Relaxed surfaces of SnS2 (Ibam)

Miller indices refer to the conventional cell with roughly a = 6.5 Å, b = 8.1 Å, c = 6.5 Å. A slab's termination, or an adsorbate's site, needn't be the most stable one. Unless it was free, the lattice is the bulk crystal's, which may come from another functional.

A (110) slab (12 S and 6 Sn atoms), relaxed in r2SCAN+rVV10:
18
Lattice="6.447 0 0 3.2235 5.3134 0 0 0 28.0425" pbc="T T F"
S 6.447 0.076 7.09
S 3.223 1.945 8.577
Sn 1.603 0.176 8.887
Sn 4.844 0.176 8.887
S 6.447 3.707 9.1
S 6.447 0.247 10.7
S 3.223 1.42 12.223
S 6.447 3.314 13.641
Sn 1.611 1.55 14.021
Sn 4.836 1.55 14.021
S 3.223 5.1 14.401
S 3.223 1.681 15.819
S 6.447 2.854 17.343
S 3.223 4.707 18.942
Sn 4.844 2.925 19.155
Sn 8.05 2.925 19.155
S 3.223 1.156 19.466
S 6.447 3.025 20.953

A (010) slab (16 S and 8 Sn atoms), relaxed in r2SCAN+rVV10:
24
Lattice="6.447 0 0 0 6.3237 0 0 0 29.4493" pbc="T T F"
S 0 1.282 7.058
S 3.223 5.042 7.058
Sn 1.612 0 8.316
Sn 4.835 0 8.316
S 3.223 1.365 9.502
S 0 4.959 9.502
S 0 1.793 11.414
S 3.223 4.531 11.414
Sn 1.612 3.162 12.589
Sn 4.835 3.162 12.589
S 3.223 1.798 13.769
S 0 4.526 13.769
S 0 1.364 15.68
S 3.223 4.959 15.68
Sn 1.612 0 16.86
Sn 4.835 0 16.86
S 3.223 1.369 18.036
S 0 4.955 18.036
S 0 1.797 19.947
S 3.223 4.527 19.947
Sn 1.612 3.162 21.133
Sn 4.835 3.162 21.133
S 3.223 1.88 22.391
S 0 4.444 22.391
